Relaxed surfaces of KSbS2 (C2/c)

Miller indices refer to the conventional cell with roughly a = 8.8 Å, b = 9.0 Å, c = 6.8 Å, beta = 121.6°. A slab's termination, or an adsorbate's site, needn't be the most stable one. Unless it was free, the lattice is the bulk crystal's, which may come from another functional.

A (001) slab (6 K, 12 S and 6 Sb atoms), relaxed in r2SCAN+rVV10:
24
Lattice="6.2758 0 0 -0.0451 6.2756 0 0 0 30.4162" pbc="T T F"
K 5.754 4.518 7.715
S 2.606 4.004 7.802
S 6.217 1.38 8.17
Sb 2.397 1.697 8.189
Sb 6.1 1.346 10.82
S 2.303 1.609 10.751
K 2.702 4.741 10.854
S 5.83 5.211 10.931
S 0.21 1.203 13.616
Sb 6.145 5.067 13.725
K 3.352 1.678 13.766
S 3.717 4.822 13.95
S 6.169 5.136 16.466
K 0.304 2.004 16.65
Sb 3.742 4.891 16.691
S 3.446 2.479 16.8
S 4.056 4.746 19.485
Sb 3.831 2.336 19.596
K 0.909 5.217 19.562
S 1.352 2.073 19.665
Sb 1.259 1.985 22.228
S 3.714 2.302 22.247
S 1.004 5.953 22.615
K 4.133 5.44 22.701

A (110) slab (6 K, 12 S and 6 Sb atoms), relaxed in r2SCAN+rVV10:
24
Lattice="6.2758 0 0 -2.575 6.3704 0 0 0 31.153" pbc="T T F"
K 1.717 2.472 7.879
S 4.849 2.465 8.216
S 2.573 5.271 9.029
Sb -1.299 4.952 9.295
Sb 5.051 1.289 10.354
S 1.187 1.081 10.604
S -1.084 3.858 11.452
K 2.057 3.875 11.895
K -0.985 6.316 13.521
S 2.152 6.295 13.976
S 2.488 2.725 14.828
Sb 4.91 2.47 15.03
Sb 2.401 5.16 16.123
S -1.453 4.906 16.325
S 5.159 1.336 17.177
K 2.02 1.315 17.632
K -1.022 3.755 19.258
S 2.119 3.772 19.701
S 2.424 0.179 20.549
Sb 2.26 6.341 20.799
Sb 2.335 2.679 21.858
S 4.739 2.36 22.124
S 2.462 5.166 22.937
K -0.682 5.159 23.274

A (010) slab (6 K, 12 S and 6 Sb atoms), relaxed in r2SCAN+rVV10:
24
Lattice="6.8711 0 0 -2.1674 7.4886 0 0 0 26.958" pbc="T T F"
K 5.153 0 7.79
Sb 0.634 3.744 8.142
S 2.928 2.219 8.311
S 5.211 5.269 8.311
S -0.503 2.204 9.649
S 1.772 5.285 9.649
Sb 4.07 3.744 9.818
K 1.718 0 10.284
K 0.634 3.744 12.203
Sb 5.153 0 12.619
S 2.862 1.529 12.821
S -1.594 5.96 12.821
S 6.298 1.529 14.137
S 1.842 5.96 14.137
Sb 1.718 0 14.339
K 4.07 3.744 14.755
K 5.153 0 16.674
Sb 0.634 3.744 17.14
S 2.932 2.204 17.309
S 5.207 5.285 17.309
S -0.507 2.219 18.646
S 1.775 5.269 18.646
Sb 4.07 3.744 18.816
K 1.718 0 19.168

A (22-1) slab (8 K, 16 S and 8 Sb atoms), relaxed in r2SCAN+rVV10:
32
Lattice="6.2758 0 0 1.0807 11.6879 0 0 0 28.2673" pbc="T T F"
S 6.196 9.757 7.846
K 5.439 6.786 8.041
Sb 2.209 9.408 8.138
S 2.297 6.853 8.452
S 2.552 9.71 10.577
S 2.558 4.242 10.863
Sb 2.496 6.952 10.915
K 5.695 9.961 10.912
K 1.573 1.213 10.989
S 4.911 6.869 11.166
Sb 4.956 4.081 11.257
S 4.71 1.391 11.588
S 5.192 4.189 13.677
Sb 5.022 1.432 14.015
K 2.052 4.356 14.008
S 6.174 10.382 14.085
S 1.182 1.305 14.183
K 5.304 7.332 14.259
Sb 2.335 10.256 14.253
S 2.165 7.499 14.59
S 2.646 10.297 16.679
Sb 2.401 7.607 17.01
S 2.446 4.819 17.101
K 5.783 10.475 17.279
K 1.662 1.726 17.355
Sb 4.861 4.736 17.352
S 4.799 7.446 17.404
S 4.804 1.978 17.69
S 5.059 4.835 19.816
Sb 5.148 2.28 20.129
K 1.917 4.902 20.226
S 1.16 1.931 20.421

A (11-2) slab (8 K, 16 S and 8 Sb atoms), relaxed in r2SCAN+rVV10:
32
Lattice="6.2758 0 0 3.6106 11.533 0 0 0 29.3757" pbc="T T F"
S 2.267 5.445 7.852
Sb 4.537 5.467 8.327
K 8 8.133 9.325
S 4.87 7.572 9.633
K 1.454 3.686 10.272
S 4.595 4.205 10.577
S 8.645 10.755 10.953
Sb 4.67 10.76 11.441
Sb 4.885 6.276 11.899
S 7.321 6.319 12.1
S 1.346 1.378 12.623
K 4.488 1.777 12.614
K 7.876 9.123 13.512
S 4.735 9.535 13.697
S 5.027 4.499 14.14
Sb 7.422 4.653 14.288
Sb 1.383 0.069 15.088
S 3.779 0.223 15.236
S 7.681 6.72 15.679
K 4.54 7.132 15.863
K 4.318 2.946 16.762
S 1.184 3.344 16.753
S 5.095 9.936 17.276
Sb 7.532 9.979 17.476
Sb 7.746 5.495 17.935
S 3.771 5.5 18.422
S 4.21 0.517 18.799
K 1.076 1.036 19.103
S 7.547 8.684 19.743
K 4.417 8.122 20.05
Sb 7.879 10.789 21.049
S 3.874 10.81 21.524

A (111) slab (8 K, 16 S and 8 Sb atoms), relaxed in r2SCAN+rVV10:
32
Lattice="6.2758 0 0 -2.5299 10.6074 0 0 0 28.3099" pbc="T T F"
S -0.892 4.803 7.781
Sb 1.492 4.435 8.152
K 1.776 8.423 8.538
S -1.36 8.233 8.927
S 1.643 2.247 9.027
K 4.798 2.113 9.337
Sb -1.179 6.107 10.083
S 1.301 5.849 10.289
S 2.609 10.095 11.127
Sb -1.24 9.768 11.186
K 1.697 3.193 12.058
S 4.834 2.993 12.429
S -0.98 7.657 12.393
K 2.16 7.471 12.877
Sb 5.035 0.851 13.598
S 1.163 0.498 13.654
Sb 4.942 4.509 14.712
S 2.537 4.862 14.656
K -0.989 8.496 15.432
S 5.143 2.367 15.881
S 2.151 8.311 15.917
K 2.004 2.167 16.252
Sb 2.411 6.2 17.124
S 4.838 5.873 17.183
S -0.13 10.118 18.021
Sb 2.35 9.86 18.227
K 5.178 3.247 18.973
S 2.058 3.113 19.283
S 2.531 7.735 19.383
K -0.605 7.544 19.772
Sb 2.208 0.925 20.157
S 4.593 0.557 20.529
